Relaxed structures from a DFT study of an interstitial N2 molecule in amorphous In-Ga-Zn oxide (In:Ga:Zn = 2:3:1)

They can include metastable forms and reference structures, such as a clean host or a free molecule. Learned potentials proposed many of the starting structures, and made any amorphous part.

A periodic cell (Ga36In24N2O102Zn12), relaxed in r2SCAN:
176
Lattice="12.9229 0 0 0 12.9229 0 0 0 12.9229" pbc="T T T"
O 7.501 8.466 0.037
Zn 12.523 3.433 0.054
O 3.554 2.4 0.219
Ga 2.815 4.119 0.267
Zn 6.158 4.506 0.48
O 1.085 4.603 0.532
N 10.331 6.576 0.59
O 1.819 7.776 0.574
O 8.55 2.642 0.72
Zn 1.262 11.4 0.667
Ga 9.448 4.218 0.815
O 7.969 5.476 0.794
Zn 10.425 11.567 0.952
O 6.24 1.14 1.08
Ga 12.258 8.893 1.064
O 5.71 11.001 1.096
O 4.598 8.418 1.202
Ga 2.952 9.107 1.176
O 3.739 12.679 1.186
O 1.108 0.307 1.309
O 11.594 2.17 1.278
O 10.534 9.623 1.287
Ga 7.042 12.328 1.282
Ga 2.693 1.213 1.458
O 3.565 5.147 1.649
Zn 4.759 6.611 1.556
O 8.833 12.778 1.633
In 6.464 9.156 1.8
In 1.157 6.216 1.875
O 0.219 10.269 1.93
Ga 7.241 2.394 1.955
O 12.276 7.322 2.027
Ga 12.492 0.801 2.083
O 6.032 3.761 2.194
O 2.924 10.274 2.604
O 11.349 12.349 2.632
O 2.52 2.594 2.67
O 9.803 4.448 2.658
Zn 7.91 6.032 2.736
O 6.369 7.199 2.717
O 8.17 10.014 2.682
Zn 11.342 3.115 2.923
O 12.729 4.6 2.921
Ga 9.706 9.101 2.911
In 4.493 11.605 2.934
In 4.134 3.798 3.249
O 6.517 12.399 3.2
In 11.168 6.089 3.323
O 9.402 7.278 3.371
In 9.558 0.319 3.523
O 2.023 7.21 3.532
O 0.153 1.82 3.569
O 7.909 1.954 3.628
Ga 12.384 10.756 3.603
Ga 1.056 3.462 3.744
O 5.712 9.888 3.893
Zn 2.376 9.24 4.067
O 4.175 0.394 4.231
O 10.864 9.816 4.184
Zn 7.389 10.878 4.26
O 10.515 1.993 4.434
O 4.735 5.832 4.446
In 6.163 1.061 4.512
O 2.448 4.445 4.475
O 7.537 5.192 4.601
In 5.536 7.923 4.559
In 8.95 3.461 4.725
O 5.381 3.03 4.794
Ga 2.954 6.269 4.807
O 0.635 9.668 4.815
O 12.746 12.134 4.807
O 12.228 6.4 5.046
O 8.647 12.194 5.058
O 10.091 5.112 5.336
O 3.635 8.296 5.334
Ga 5.922 4.678 5.403
In 12.469 1.258 5.466
O 0.066 3.501 5.602
In 8.655 6.726 5.643
O 8.663 8.818 5.66
In 0.52 7.791 5.843
O 2.863 10.974 5.78
In 3.407 0.919 6.032
Ga 1.118 11.477 5.954
Ga 11.78 4.936 6.188
In 10.541 9.534 6.306
O 1.403 0.521 6.439
O 2.098 6.254 6.438
O 6.546 7.571 6.375
O 6.269 0.585 6.535
O 8.037 3.179 6.667
O 3.265 2.85 6.828
Ga 3.366 9.491 6.782
In 1.625 4.173 6.905
Ga 8.607 12.132 6.895
O 7.117 10.929 7.012
O 5.523 5.029 7.128
O 12.029 8.467 7.214
Ga 7.487 9.079 7.272
O 11.642 0.964 7.36
O 1.788 8.669 7.431
O 10.194 11.296 7.397
O 10.866 3.748 7.467
O 0.141 11.046 7.481
O 12.817 5.615 7.564
Ga 7.138 1.798 7.657
O 8.704 6.033 7.68
Ga 5.519 11.892 7.657
Ga 9.12 4.233 7.797
O 3.869 -0.001 7.854
O 4.68 10.191 7.891
O 8.636 0.724 8.008
Ga 5.724 6.658 7.984
O 4.095 7.556 8.18
O 9.152 9.026 8.183
Ga 2.366 6.86 8.278
Ga 11.994 12.304 8.286
Zn 1.826 1.103 8.376
Ga 11.884 2.525 8.382
O 0.765 2.784 8.417
In 4.353 3.687 8.451
Ga 0.273 9.413 8.456
O 2.586 4.945 8.742
O 6.208 2.759 8.888
O 6.71 8.073 8.891
O 6.03 12.828 9.176
Ga 12.463 6.096 9.292
Ga 9.824 10.521 9.312
In 8.901 7.314 9.413
O 0.565 12.907 9.434
O 11.666 9.832 9.542
Ga 9.612 0.826 9.628
O 3.269 2.111 9.616
O 8.988 3.822 9.581
O 1.008 7.227 9.6
Ga 4.282 0.513 9.74
O 5.391 5.416 9.668
In 4.815 9.016 9.657
O 10.751 12.288 9.69
O 1.536 9.848 9.849
O 10.97 6.988 9.926
O 8.167 11.254 9.865
O 11.055 2.002 9.971
O 12.498 4.544 10.237
In 1.539 3.605 10.301
In 7.067 4.14 10.285
Ga 1.52 11.579 10.434
O 3.254 12.128 10.593
Zn 10.656 3.93 10.652
Ga 7.125 12.687 10.699
O 9.462 9.114 10.808
O 8.349 1.172 10.887
O 7.974 6.094 10.865
O 3.64 7.71 10.884
Ga 11.261 8.603 10.852
Ga 4.322 6.019 11.084
O 5.612 10.226 11.098
In 12.35 0.601 11.35
In 1.678 8.41 11.421
O 5.334 0.427 11.468
O 3.084 4.71 11.467
In 7.685 10.008 11.558
O 0.599 2.316 11.694
O 6.076 3.337 11.917
O 0.456 11.8 11.885
O 12.536 8.639 12.153
In 4.37 11.487 12.343
Ga 7.35 6.758 12.426
O 7.611 11.93 12.402
O 10.751 4.227 12.517
O 5.546 6.158 12.549
O 10.773 12.905 12.54
Ga 5.244 1.842 12.588
N 10.251 7.226 12.638
O 2.643 10.218 12.639
Zn 9.191 1.002 12.762

A periodic cell (Ga36In24N2O102Zn12), relaxed in HSE06:
176
Lattice="12.9229 0 0 0 12.9229 0 0 0 12.9229" pbc="T T T"
O 7.482 8.462 0.029
Zn 12.531 3.452 0.066
O 3.56 2.402 0.212
Ga 2.823 4.122 0.265
Zn 6.179 4.492 0.467
O 1.101 4.616 0.553
N 10.332 6.58 0.582
O 1.824 7.787 0.555
O 8.562 2.639 0.748
Zn 1.273 11.41 0.686
Ga 9.448 4.217 0.829
O 7.974 5.479 0.793
Zn 10.441 11.594 0.965
O 6.255 1.141 1.057
Ga 12.252 8.902 1.062
O 5.709 11.001 1.095
O 4.598 8.416 1.205
Ga 2.96 9.111 1.167
O 3.749 12.684 1.185
O 1.122 0.314 1.34
O 11.637 2.184 1.304
O 10.537 9.638 1.297
Ga 7.035 12.33 1.275
Ga 2.706 1.218 1.455
O 3.596 5.133 1.634
Zn 4.771 6.611 1.553
O 8.826 12.774 1.644
In 6.455 9.156 1.792
In 1.159 6.239 1.861
O 0.207 10.277 1.935
Ga 7.241 2.383 1.963
O 12.283 7.325 2.015
Ga 12.513 0.813 2.117
O 6.025 3.739 2.178
O 2.932 10.269 2.601
O 11.349 12.377 2.648
O 2.537 2.594 2.669
O 9.821 4.464 2.661
Zn 7.923 6.062 2.739
O 6.369 7.211 2.727
O 8.158 9.988 2.683
Zn 11.351 3.13 2.936
O 12.74 4.611 2.937
Ga 9.707 9.105 2.912
In 4.49 11.609 2.922
In 4.139 3.802 3.237
O 6.496 12.42 3.19
In 11.184 6.101 3.321
O 9.427 7.282 3.359
In 9.553 0.327 3.524
O 2.051 7.203 3.499
O 0.176 1.829 3.601
O 7.9 1.958 3.64
Ga 12.386 10.746 3.616
Ga 1.07 3.473 3.742
O 5.7 9.892 3.881
Zn 2.374 9.252 4.077
O 10.852 9.832 4.19
Zn 7.375 10.899 4.224
O 4.182 0.372 4.266
O 10.513 1.993 4.425
O 4.733 5.844 4.444
In 6.155 1.065 4.523
O 2.462 4.445 4.467
O 7.542 5.191 4.607
In 5.528 7.937 4.555
In 8.953 3.459 4.729
O 5.383 3.04 4.777
Ga 2.949 6.271 4.797
O 0.62 9.641 4.813
O 12.772 12.134 4.799
O 8.646 12.189 5.043
O 12.212 6.41 5.054
O 10.09 5.099 5.35
O 3.632 8.29 5.338
Ga 5.913 4.691 5.388
In 12.482 1.254 5.473
O 0.072 3.512 5.617
In 8.659 6.696 5.661
O 8.682 8.764 5.682
O 2.837 10.935 5.79
In 0.5 7.789 5.864
In 3.394 0.923 6.036
Ga 1.116 11.478 5.967
Ga 11.784 4.939 6.193
In 10.524 9.538 6.3
O 2.085 6.255 6.426
O 6.532 7.574 6.362
O 1.407 0.516 6.454
O 6.33 0.575 6.525
O 8.071 3.177 6.671
O 3.255 2.849 6.821
Ga 3.354 9.465 6.798
In 1.625 4.177 6.905
Ga 8.577 12.133 6.88
O 7.104 10.908 7.006
O 5.522 5.027 7.119
O 12.016 8.495 7.207
Ga 7.483 9.058 7.268
O 11.66 0.971 7.358
O 1.767 8.659 7.447
O 10.152 11.28 7.384
O 10.878 3.766 7.489
O 0.128 11.062 7.486
Ga 7.16 1.805 7.647
O 12.814 5.638 7.566
O 8.71 6.031 7.689
Ga 5.524 11.868 7.662
Ga 9.13 4.235 7.808
O 3.909 12.916 7.821
O 4.659 10.178 7.908
O 8.638 0.715 8.01
Ga 5.701 6.659 7.962
O 4.076 7.549 8.179
O 9.127 9.015 8.199
Ga 2.352 6.85 8.275
Ga 12.005 12.323 8.304
Zn 1.816 1.119 8.391
Ga 11.884 2.53 8.386
O 0.761 2.798 8.425
In 4.35 3.676 8.434
Ga 0.252 9.433 8.453
O 2.586 4.932 8.727
O 6.21 2.765 8.861
O 6.687 8.057 8.873
O 6.026 12.803 9.182
Ga 12.459 6.101 9.296
Ga 9.809 10.516 9.293
In 8.903 7.31 9.417
O 0.564 12.91 9.45
O 11.642 9.831 9.535
Ga 9.613 0.811 9.626
O 3.279 2.091 9.591
O 8.972 3.831 9.588
O 1.023 7.196 9.623
Ga 4.285 0.494 9.725
O 5.373 5.401 9.661
In 4.828 9.001 9.658
O 10.743 12.278 9.671
O 10.971 6.999 9.923
O 1.49 9.848 9.867
O 8.168 11.244 9.877
O 11.051 1.993 9.964
O 12.488 4.546 10.23
In 1.526 3.627 10.296
In 7.049 4.147 10.265
Ga 1.52 11.579 10.45
O 3.259 12.111 10.577
Zn 10.648 3.918 10.661
Ga 7.125 12.674 10.698
O 9.45 9.101 10.813
O 8.353 1.147 10.886
O 7.953 6.104 10.852
O 3.642 7.709 10.878
Ga 11.252 8.612 10.851
Ga 4.316 6.014 11.079
O 5.613 10.208 11.098
In 12.365 0.622 11.371
In 1.674 8.401 11.413
O 5.326 0.419 11.464
O 3.069 4.71 11.462
In 7.684 10.003 11.56
O 0.595 2.34 11.683
O 6.095 3.325 11.903
O 0.478 11.84 11.903
O 12.528 8.651 12.151
In 4.378 11.482 12.333
Ga 7.343 6.754 12.421
O 7.603 11.916 12.401
O 10.783 0.004 12.538
O 10.744 4.22 12.526
O 5.547 6.144 12.541
Ga 5.248 1.839 12.575
N 10.263 7.217 12.629
O 2.653 10.231 12.642
Zn 9.182 0.999 12.759
